Relaxed surfaces of NdBO3 (Pnma)

Miller indices refer to the conventional cell with roughly a = 5.8 Å, b = 5.1 Å, c = 8.1 Å. A slab's termination, or an adsorbate's site, needn't be the most stable one. Unless it was free, the lattice is the bulk crystal's, which may come from another functional.

A (101) slab (12 B, 12 Nd and 36 O atoms), relaxed in r2SCAN:
60
Lattice="5.0466 0 0 0 9.9196 0 0 0 28.7358" pbc="T T F"
O 0.042 1.832 7.842
O 2.481 1.832 7.842
B 1.262 1.338 8.192
Nd 3.785 9.701 8.338
O 2.614 7.573 8.563
O 4.956 7.573 8.563
B 3.785 6.921 8.804
O 1.262 0.173 8.967
Nd 3.785 3.42 9.007
O 1.262 4.15 9.497
O 3.785 5.71 9.471
Nd 1.262 6.469 10.211
B 1.262 3.138 10.413
O 3.785 9.884 10.595
O 0.083 2.564 10.827
O 2.441 2.564 10.827
B 3.785 8.644 11.206
Nd 1.262 0.311 11.365
O 2.598 8.082 11.571
O 4.972 8.082 11.571
O 0.07 5.189 12.365
O 2.453 5.189 12.365
Nd 3.785 3.076 12.819
B 1.262 4.665 12.784
O 2.602 0.819 13.317
O 4.968 0.819 13.317
O 1.262 3.514 13.544
Nd 3.785 6.874 13.495
B 3.785 0.227 13.689
O 1.262 7.525 14.22
O 3.785 9.064 14.516
B 1.262 6.443 15.047
O 3.785 3.156 15.192
Nd 1.262 9.716 15.24
O 0.079 5.852 15.419
O 2.445 5.852 15.419
Nd 1.262 3.594 15.916
B 3.785 2.005 15.952
O 2.594 1.481 16.371
O 4.976 1.481 16.371
O 0.075 8.508 17.164
O 2.448 8.508 17.164
Nd 3.785 6.359 17.37
B 1.262 7.946 17.53
O 2.606 4.106 17.909
O 4.964 4.106 17.909
O 1.262 6.706 18.141
B 3.785 3.533 18.323
Nd 3.785 0.201 18.525
O 3.785 2.521 19.238
O 1.262 0.96 19.264
Nd 1.262 3.251 19.729
O 3.785 6.497 19.769
B 1.262 9.669 19.932
O 0.09 9.017 20.172
O 2.433 9.017 20.172
Nd 1.262 6.889 20.398
B 3.785 5.332 20.543
O 2.566 4.838 20.894
O 5.004 4.838 20.894

A (210) slab (20 B, 20 Nd and 60 O atoms), relaxed in r2SCAN:
100
Lattice="8.0818 0 0 0 11.6171 0 0 0 27.064" pbc="T T F"
O 2.645 0.418 7.846
O 1.396 6.227 7.846
O 5.324 3.191 8.117
O 6.799 9 8.117
Nd 3.376 4.765 8.249
Nd 0.665 10.573 8.249
B 1.896 1.472 8.311
B 2.145 7.28 8.311
O 0.571 1.32 8.58
O 3.47 7.129 8.58
O 2.533 2.625 8.743
B 6.128 4.16 8.663
O 7.474 4.268 8.71
O 1.508 8.434 8.743
B 5.995 9.969 8.663
O 4.648 10.076 8.71
Nd 4.687 1.051 9.121
Nd 7.436 6.86 9.121
O 5.445 5.267 9.237
O 6.677 11.075 9.237
Nd 0.613 3.137 10.355
O 2.58 4.808 10.383
Nd 3.428 8.945 10.355
O 1.461 10.616 10.383
O 6.605 1.722 10.668
O 5.517 7.53 10.668
B 2.135 0.097 10.88
O 3.495 0.117 10.909
O 0.546 5.925 10.909
B 1.905 5.905 10.88
O 4.558 2.823 11.122
O 7.565 8.631 11.122
B 5.917 2.761 11.234
B 6.206 8.57 11.234
O 1.41 1.097 11.461
O 2.63 6.906 11.461
Nd 4.76 5.464 11.661
Nd 7.363 11.273 11.661
O 6.618 3.797 11.797
O 5.505 9.606 11.797
O 1.398 3.431 12.755
O 2.643 9.24 12.755
Nd 3.348 1.816 12.957
Nd 0.692 7.624 12.957
O 5.454 0.309 13.156
O 6.669 6.118 13.156
B 2.096 4.472 13.304
B 1.945 10.281 13.304
O 3.462 4.432 13.395
O 0.579 10.241 13.395
O 7.503 1.376 13.669
O 4.62 7.185 13.669
B 6.137 1.336 13.76
B 5.986 7.145 13.76
O 1.413 5.499 13.908
O 2.628 11.308 13.908
Nd 7.389 3.993 14.107
Nd 4.733 9.801 14.107
O 5.439 2.377 14.309
O 6.684 8.186 14.309
O 2.577 2.011 15.267
O 1.464 7.82 15.267
Nd 0.719 0.344 15.403
Nd 3.322 6.153 15.403
O 5.451 4.711 15.603
O 6.671 10.52 15.603
B 1.876 3.047 15.83
B 2.165 8.856 15.83
O 0.517 2.986 15.942
O 3.524 8.794 15.942
B 6.176 5.712 16.184
O 7.536 5.692 16.155
O 4.587 11.5 16.155
B 5.946 11.52 16.184
O 2.564 4.087 16.396
O 1.476 9.895 16.396
O 6.621 1.001 16.681
Nd 4.653 2.672 16.709
O 5.501 6.809 16.681
Nd 7.469 8.48 16.709
O 1.405 0.542 17.827
O 2.636 6.35 17.827
Nd 0.646 4.757 17.943
Nd 3.395 10.566 17.943
O 6.574 3.183 18.321
O 5.549 8.992 18.321
O 3.433 1.541 18.354
B 2.087 1.648 18.401
O 0.608 7.349 18.354
B 1.954 7.457 18.401
O 4.612 4.488 18.484
O 7.511 10.297 18.484
Nd 7.417 1.044 18.815
B 5.937 4.337 18.753
Nd 4.706 6.853 18.815
B 6.186 10.145 18.753
O 1.283 2.617 18.947
O 2.758 8.426 18.947
O 6.686 5.39 19.218
O 5.437 11.199 19.218

A (211) slab (20 B, 20 Nd and 60 O atoms), relaxed in r2SCAN:
100
Lattice="9.528 0 0 4.1821 10.3139 0 0 0 27.3666" pbc="T T F"
O 4.643 5.788 7.928
O 5.902 1.302 8.01
O 8.382 1.369 8.1
B 7.114 1.766 8.4
B 4.568 7.034 8.465
O 2.476 0.208 8.724
Nd 4.867 3.733 8.719
Nd 9.237 3.62 8.831
O 3.368 7.683 8.779
O 5.667 7.789 8.86
O 10.331 5.748 9.006
O 7.971 5.656 9.113
O 7.039 2.939 9.24
B 9.12 6.383 9.188
Nd 4.313 9.835 9.24
B 2.493 1.44 9.293
Nd 8.994 10.065 9.443
O 1.348 2.148 9.553
O 9.099 7.679 9.687
O 3.677 1.964 9.778
O 11.439 9.531 10.081
O 3.291 4.772 10.388
O 5.634 4.818 10.641
Nd 11.533 7.143 10.605
Nd 6.788 7.13 10.789
B 7.249 0.306 10.913
B 4.398 5.378 10.913
O 9.315 3.703 11.127
O 6.022 0.846 11.268
O 8.392 0.943 11.283
O 5.309 9.368 11.324
O 7.693 9.446 11.362
O 4.335 6.565 11.557
B 6.469 10.001 11.658
Nd 2.183 3.136 11.752
Nd 6.944 3.137 11.753
B 9.335 4.946 11.754
O 8.14 5.499 12.102
O 10.522 5.485 12.131
O 2.248 0.826 12.418
O 4.578 2.692 12.566
O 10.071 8.426 12.739
O 12.451 8.425 12.855
B 11.241 8.941 13.233
Nd 4.684 0.356 13.309
B 4.543 3.848 13.301
O 6.681 7.35 13.347
Nd 9.443 0.318 13.376
O 3.337 4.415 13.61
O 5.71 4.5 13.592
O 8.001 2.607 13.774
O 10.373 2.692 13.757
Nd 4.267 6.788 13.99
O 11.211 10.07 14.019
B 9.167 3.258 14.066
Nd 9.026 6.75 14.057
B 6.651 8.479 14.134
O 5.441 8.995 14.511
O 7.822 8.994 14.628
O 9.132 4.414 14.8
O 11.463 6.28 14.948
O 3.189 1.621 15.236
O 5.57 1.607 15.264
B 4.375 2.16 15.613
Nd 1.999 3.97 15.615
Nd 6.766 3.969 15.614
B 11.423 7.419 15.709
O 9.375 0.541 15.81
O 10.199 7.974 16.005
O 12.583 8.052 16.043
O 5.318 6.163 16.084
O 7.689 6.261 16.098
O 4.395 3.403 16.239
B 9.312 1.728 16.454
B 6.461 6.801 16.454
Nd 11.104 10.29 16.577
O 8.076 2.288 16.726
Nd 6.36 10.277 16.761
O 10.419 2.334 16.978
O 6.453 7.889 17.285
O 10.033 5.142 17.589
O 8.793 9.741 17.679
O 2.834 4.959 17.813
Nd 8.898 7.355 17.924
O 6.671 4.167 18.126
B 11.217 5.667 18.074
Nd 4.051 7.586 18.126
B 4.59 0.723 18.179
O 5.739 1.451 18.254
O 3.38 1.359 18.361
Nd 4.473 3.486 18.536
O 12.225 9.631 18.507
Nd 8.843 3.373 18.647
O 11.234 6.898 18.643
O 4.996 9.737 18.587
B 9.142 0.072 18.901
B 6.596 5.34 18.966
O 5.329 5.737 19.266
O 9.067 1.318 19.438
O 7.808 5.804 19.356

A (011) slab (12 B, 12 Nd and 36 O atoms), relaxed in r2SCAN:
60
Lattice="5.7518 0 0 0 9.528 0 0 0 26.946" pbc="T T F"
O 3.617 2.417 7.806
O 5.011 7.181 7.806
Nd 4.275 0.001 8.038
Nd 4.353 4.765 8.038
O 0.505 1.096 8.503
O 2.37 5.861 8.503
O 0.518 3.551 8.567
O 2.358 8.315 8.567
B 0.497 2.305 9.133
B 2.379 7.07 9.133
B 3.412 2.41 9.152
B 5.215 7.174 9.152
O 3.365 1.223 9.855
O 3.456 3.571 9.901
O 5.263 5.987 9.855
O 5.171 8.335 9.901
O 0.521 2.268 10.532
O 2.355 7.032 10.532
Nd 1.418 4.665 10.617
Nd 1.458 9.429 10.617
Nd 4.383 2.183 12.044
Nd 4.245 6.947 12.044
O 5.234 4.63 12.14
O 3.394 9.394 12.14
O 2.332 3.245 12.683
O 0.544 8.009 12.683
O 0.494 0.846 12.828
O 2.382 5.61 12.828
B 2.404 4.38 13.435
B 0.472 9.144 13.435
B 5.28 4.566 13.511
B 3.348 9.33 13.511
O 5.258 3.336 14.118
O 3.369 8.1 14.118
O 3.42 0.937 14.263
O 5.208 5.701 14.263
O 2.358 4.316 14.806
O 0.518 9.081 14.806
Nd 1.369 1.999 14.902
Nd 1.507 6.763 14.902
Nd 4.294 4.281 16.329
Nd 4.334 9.045 16.329
O 5.231 1.914 16.414
O 3.396 6.678 16.414
O 2.295 0.611 17.045
O 0.58 5.376 17.045
O 2.387 2.959 17.091
O 0.489 7.723 17.091
B 2.339 1.772 17.794
B 5.255 1.877 17.813
B 0.537 6.536 17.794
B 3.373 6.641 17.813
O 5.234 0.631 18.379
O 5.246 3.086 18.443
O 3.394 5.395 18.379
O 3.381 7.85 18.443
Nd 1.477 4.181 18.908
Nd 1.399 8.945 18.908
O 2.135 1.765 19.14
O 0.741 6.529 19.14

A (001) slab (8 B, 8 Nd and 24 O atoms), relaxed in r2SCAN:
40
Lattice="5.0466 0 0 0 5.7518 0 0 0 30.5734" pbc="T T F"
O 1.262 2.059 7.706
Nd 3.785 1.334 8.138
O 0.04 5.286 8.725
O 2.484 5.286 8.725
B 1.262 2.356 9.018
B 1.262 5.266 9.343
O 0.085 2.406 9.764
O 2.438 2.406 9.764
Nd 3.785 4.287 10.586
O 1.262 5.164 10.726
O 3.785 0.62 11.789
Nd 1.262 1.483 11.924
O 2.602 3.367 12.691
O 4.968 3.367 12.691
B 3.785 0.495 13.152
B 3.785 3.349 13.385
O 2.602 0.501 13.844
O 4.968 0.501 13.844
Nd 1.262 4.359 14.596
O 3.785 3.453 14.746
O 1.262 2.299 15.827
Nd 3.785 1.393 15.977
O 0.079 5.251 16.729
O 2.444 5.251 16.729
B 1.262 2.403 17.188
B 1.262 5.257 17.421
O 0.079 2.384 17.882
O 2.444 2.384 17.882
Nd 3.785 4.268 18.649
O 1.262 5.132 18.784
O 3.785 0.587 19.847
Nd 1.262 1.465 19.987
O 2.609 3.346 20.81
O 4.961 3.346 20.81
B 3.785 0.486 21.231
B 3.785 3.396 21.556
O 2.563 0.466 21.848
O 5.007 0.466 21.848
Nd 1.262 4.418 22.435
O 3.785 3.692 22.868

A (101) slab (20 B, 20 Nd and 60 O atoms), relaxed in r2SCAN with the first 40 atoms held:
100
Lattice="5.0466 0 0 0 9.9196 0 0 0 38.1081" pbc="T T F"
O 3.785 9.079 14.512
B 1.262 6.457 15.09
O 3.785 3.215 15.156
Nd 1.262 9.712 15.18
O 0.08 5.877 15.474
O 2.443 5.877 15.474
B 3.785 2.051 15.868
Nd 1.262 3.638 15.973
O 2.603 1.498 16.29
O 4.967 1.498 16.29
O 0.08 8.507 17.132
O 2.443 8.507 17.132
Nd 3.785 6.367 17.449
B 1.262 7.954 17.554
O 2.603 4.128 17.948
O 4.967 4.128 17.948
Nd 3.785 0.293 18.242
B 3.785 3.548 18.332
O 1.262 6.791 18.266
O 1.262 0.926 18.91
O 3.785 2.494 19.198
O 3.785 6.55 19.842
B 1.262 9.792 19.776
Nd 1.262 3.128 19.866
O 0.08 9.213 20.16
O 2.443 9.213 20.16
B 3.785 5.386 20.554
Nd 1.262 6.973 20.659
O 2.603 4.833 20.976
O 4.967 4.833 20.976
O 0.08 1.922 21.818
O 2.443 1.922 21.818
Nd 3.785 9.702 22.135
B 1.262 1.37 22.24
O 2.603 7.463 22.634
O 4.967 7.463 22.634
Nd 3.785 3.628 22.928
O 1.262 0.206 22.952
B 3.785 6.883 23.018
O 1.262 4.261 23.596
O 0.042 1.83 7.827
O 2.481 1.83 7.827
B 1.262 1.336 8.175
Nd 3.785 9.692 8.328
O 2.614 7.566 8.575
O 4.956 7.566 8.575
B 3.785 6.915 8.819
O 1.262 0.167 8.945
Nd 3.785 3.42 8.988
O 1.262 4.154 9.483
O 3.785 5.706 9.489
Nd 1.262 6.465 10.229
B 1.262 3.141 10.397
O 3.785 9.871 10.583
O 0.083 2.567 10.809
O 2.441 2.567 10.809
B 3.785 8.637 11.211
Nd 1.262 0.307 11.338
O 2.598 8.081 11.583
O 4.972 8.081 11.583
O 0.071 5.19 12.383
O 2.453 5.19 12.383
Nd 3.785 3.088 12.797
B 1.262 4.664 12.809
O 2.603 0.814 13.286
O 4.967 0.814 13.286
Nd 3.785 6.867 13.53
O 1.262 3.517 13.569
B 3.785 0.228 13.664
O 1.262 7.513 14.224
O 3.785 5.827 23.884
B 1.262 3.192 24.444
O 3.785 9.824 24.539
Nd 1.262 6.473 24.578
O 0.079 2.607 24.822
O 2.444 2.607 24.822
Nd 1.262 0.332 25.311
B 3.785 8.676 25.299
O 2.594 8.151 25.725
O 4.976 8.151 25.725
O 0.075 5.26 26.525
O 2.448 5.26 26.525
Nd 3.785 3.114 26.77
B 1.262 4.703 26.897
O 2.606 0.854 27.299
O 4.964 0.854 27.299
O 1.262 3.47 27.525
B 3.785 0.28 27.712
Nd 3.785 6.876 27.879
O 1.262 7.635 28.619
O 3.785 9.186 28.626
Nd 1.262 0.001 29.12
O 3.785 3.253 29.163
B 1.262 6.425 29.289
O 0.09 5.774 29.533
O 2.433 5.774 29.533
Nd 1.262 3.649 29.78
B 3.785 2.085 29.933
O 2.565 1.591 30.281
O 5.005 1.591 30.281

A (210) slab (32 B, 32 Nd and 96 O atoms), relaxed in r2SCAN with the first 60 atoms held:
160
Lattice="8.0818 0 0 0 11.6171 0 0 0 34.56" pbc="T T F"
B 6.166 1.333 13.742
O 7.527 1.379 13.66
B 5.957 7.141 13.742
O 4.596 7.188 13.66
O 1.43 5.491 13.927
O 2.611 11.3 13.927
Nd 7.398 4.023 14.117
Nd 4.725 9.832 14.117
O 5.471 2.371 14.307
O 6.652 8.179 14.307
O 2.611 2.014 15.256
O 1.43 7.822 15.256
Nd 0.684 0.362 15.446
Nd 3.357 6.17 15.446
O 5.471 4.702 15.635
O 6.652 10.511 15.635
B 1.916 3.052 15.821
B 2.125 8.861 15.821
O 0.555 3.005 15.903
O 3.486 8.814 15.903
B 6.166 5.717 16.24
O 7.527 5.764 16.158
B 5.957 11.526 16.24
O 4.596 11.573 16.158
O 2.611 4.067 16.426
O 1.43 9.876 16.426
Nd 4.725 2.599 16.616
Nd 7.398 8.408 16.616
O 6.652 0.947 16.805
O 5.471 6.755 16.805
O 1.43 0.59 17.755
O 2.611 6.399 17.755
Nd 0.684 4.746 17.944
Nd 3.357 10.555 17.944
O 6.652 3.278 18.134
O 5.471 9.087 18.134
B 2.125 1.628 18.32
B 1.916 7.437 18.32
O 3.486 1.581 18.402
O 0.555 7.39 18.402
O 4.596 4.34 18.657
B 5.957 4.293 18.739
B 6.166 10.102 18.739
O 7.527 10.149 18.657
O 1.43 2.643 18.925
O 2.611 8.452 18.925
Nd 7.398 1.175 19.114
Nd 4.725 6.984 19.114
O 6.652 5.332 19.304
O 5.471 11.14 19.304
O 1.43 4.975 20.253
O 2.611 10.783 20.253
Nd 3.357 3.322 20.443
Nd 0.684 9.131 20.443
O 5.471 1.854 20.632
O 6.652 7.663 20.632
B 1.916 0.204 20.818
B 2.125 6.013 20.818
O 0.555 0.157 20.9
O 3.486 5.966 20.9
O 2.647 0.415 7.847
O 1.394 6.223 7.847
O 5.324 3.185 8.115
O 6.799 8.994 8.115
Nd 3.373 4.76 8.243
Nd 0.668 10.568 8.243
B 1.896 1.468 8.311
B 2.144 7.276 8.311
O 0.572 1.314 8.579
O 3.469 7.122 8.579
O 2.531 2.622 8.744
B 6.127 4.155 8.663
O 7.473 4.262 8.712
O 1.509 8.43 8.744
B 5.996 9.963 8.663
O 4.65 10.071 8.712
Nd 4.69 1.046 9.122
Nd 7.433 6.855 9.122
O 5.443 5.262 9.233
O 6.68 11.07 9.233
Nd 0.611 3.134 10.359
O 2.58 4.804 10.378
Nd 3.429 8.942 10.359
O 1.461 10.613 10.378
O 6.608 1.719 10.669
O 5.514 7.527 10.669
B 2.139 0.09 10.877
O 3.499 0.105 10.911
O 0.542 5.913 10.911
B 1.902 5.898 10.877
O 4.559 2.816 11.122
O 7.564 8.625 11.122
B 5.919 2.756 11.238
B 6.204 8.565 11.238
O 1.418 1.093 11.459
O 2.623 6.901 11.459
Nd 4.751 5.452 11.654
Nd 7.371 11.261 11.654
O 6.616 3.792 11.805
O 5.506 9.601 11.805
O 1.408 3.437 12.75
O 2.633 9.246 12.75
Nd 3.337 1.806 12.948
Nd 0.703 7.615 12.948
O 5.47 0.314 13.143
O 6.653 6.123 13.143
B 2.111 4.469 13.314
B 1.93 10.277 13.314
O 3.477 4.418 13.4
O 0.564 10.227 13.4
B 6.152 2.877 21.246
O 7.518 2.927 21.16
O 4.605 8.736 21.16
B 5.971 8.685 21.246
O 2.612 1.222 21.417
O 1.429 7.031 21.417
Nd 7.378 5.539 21.612
Nd 4.744 11.348 21.612
O 5.449 3.908 21.81
O 6.674 9.717 21.81
O 2.575 3.553 22.755
O 1.466 9.362 22.755
Nd 0.711 1.893 22.906
Nd 3.33 7.702 22.906
O 6.664 0.444 23.101
O 5.459 6.253 23.101
B 1.878 4.589 23.322
B 2.163 10.398 23.322
O 0.518 4.529 23.438
O 3.523 10.338 23.438
O 4.583 1.432 23.649
O 7.54 7.241 23.649
B 5.942 1.447 23.683
B 6.18 7.256 23.683
O 2.567 5.627 23.891
O 1.473 11.435 23.891
O 6.62 2.541 24.182
Nd 4.652 4.212 24.201
O 5.502 8.35 24.182
Nd 7.47 10.02 24.201
O 1.402 2.084 25.327
O 2.639 7.892 25.327
Nd 3.392 0.491 25.438
Nd 0.649 6.299 25.438
O 3.432 3.083 25.848
O 6.572 4.724 25.816
O 0.609 8.892 25.848
O 5.55 10.532 25.816
B 2.086 3.191 25.897
B 1.955 8.999 25.897
O 7.51 0.223 25.98
O 4.613 6.032 25.98
B 6.185 0.069 26.248
B 5.937 5.878 26.248
Nd 7.414 2.586 26.317
Nd 4.709 8.394 26.317
O 1.283 4.16 26.445
O 2.758 9.969 26.445
O 5.435 1.122 26.713
O 6.688 6.931 26.713
